Relaxed crystal structures

AlMoO3 (P21/m), relaxed in r2SCAN+U:
{"group": "P2_1/m", "cell": {"a": 5.122, "b": 3.305, "c": 7.214, "beta": 102.64}, "sites": [["Al", "2e", -0.0018, 0.25, 0.1674], ["Mo", "2e", 0.5034, 0.25, 0.6748], ["O", "2e", 0.261, 0.25, 0.391], ["O", "2e", 0.6933, 0.25, 0.2356], ["O", "2e", 0.8741, 0.25, 0.891]]}

LiMoO3 (Cc), relaxed in r2SCAN+U:
{"group": "Cc", "cell": {"a": 8.813, "b": 5.113, "c": 5.362, "beta": 122.22}, "sites": [["Li", "4a", 0, 0.2387, 0], ["Mo", "4a", 0.2199, 0.2485, 0.648], ["O", "4a", 0.1512, 0.4291, 0.8696], ["O", "4a", 0.2722, 0.0739, 0.377], ["O", "4a", 0.4659, 0.3737, 0.8625]]}

La2Mo2O7 (I41/a), relaxed in r2SCAN+U:
{"group": "I4_1/a", "origin": 2, "cell": {"a": 7.515, "c": 10.624}, "sites": [["La", "8c", 0, 0, 0], ["Mo", "8d", 0, 0, 0.5], ["O", "4a", 0, 0.25, 0.125], ["O", "8e", 0, 0.25, 0.4219], ["O", "16f", 0.204, 0.0441, 0.6319]]}

MoSbO4 (Pna21), relaxed in r2SCAN+U:
{"group": "Pna2_1", "cell": {"a": 5.46, "b": 4.967, "c": 11.954}, "sites": [["Sb", "4a", 0.9818, 0.0541, 0.003], ["Mo", "4a", 0.3673, 1.0118, 0.254], ["O", "4a", 0.3155, 0.173, 0.1031], ["O", "4a", 0.1012, 0.7205, 0.2135], ["O", "4a", 0.0771, 0.1996, 0.3055], ["O", "4a", 0.3455, 0.842, 0.415]]}

MoAsO4 (Pna21), relaxed in r2SCAN+U:
{"group": "Pna2_1", "cell": {"a": 5.348, "b": 4.989, "c": 11.786}, "sites": [["As", "4a", 0.9427, 0.0944, 0.003], ["Mo", "4a", 0.3796, 0.016, 0.2535], ["O", "4a", 0.3245, 0.1649, 0.1004], ["O", "4a", 0.1228, 0.7117, 0.2168], ["O", "4a", 0.0815, 0.1888, 0.3064], ["O", "4a", 0.3595, 0.8356, 0.4213]]}

BiMoO4 (Pna21), relaxed in r2SCAN+U:
{"group": "Pna2_1", "cell": {"a": 5.59, "b": 4.948, "c": 11.964}, "sites": [["Bi", "4a", 0.9905, 0.0312, 0.003], ["Mo", "4a", 0.3759, 0.0114, 0.2552], ["O", "4a", 0.3204, 0.1733, 0.108], ["O", "4a", 0.0936, 0.7328, 0.2115], ["O", "4a", 0.0915, 0.214, 0.3096], ["O", "4a", 0.3508, 0.855, 0.4148]]}

MoAsO4 (P21/c), relaxed in r2SCAN+U:
{"group": "P2_1/c", "cell": {"a": 4.093, "b": 9.966, "c": 8.31, "beta": 94.81}, "sites": [["Mo", "4e", 0.9399, 0.007, 0.1915], ["As", "4e", 0.2164, 0.2957, 0.0177], ["O", "4e", 0.5236, -0.0043, 0.1873], ["O", "4e", 0.0017, 0.1284, -0.004], ["O", "4e", 0.0696, 0.1618, 0.3179], ["O", "4e", 0.0582, 0.8905, 0.3786]]}

MoAsO4 (Cc), relaxed in r2SCAN+U:
{"group": "Cc", "cell": {"a": 12.087, "b": 4.98, "c": 5.317, "beta": 104.27}, "sites": [["As", "4a", 0.003, 0.8445, 0.0589], ["Mo", "4a", 0.2544, 0.7643, 0.7705], ["O", "4a", 0.0994, 0.9185, 0.7436], ["O", "4a", 0.2134, 0.4571, 0.9973], ["O", "4a", 0.3066, 0.9397, 0.0966], ["O", "4a", 0.4206, 0.5922, 0.8239]]}
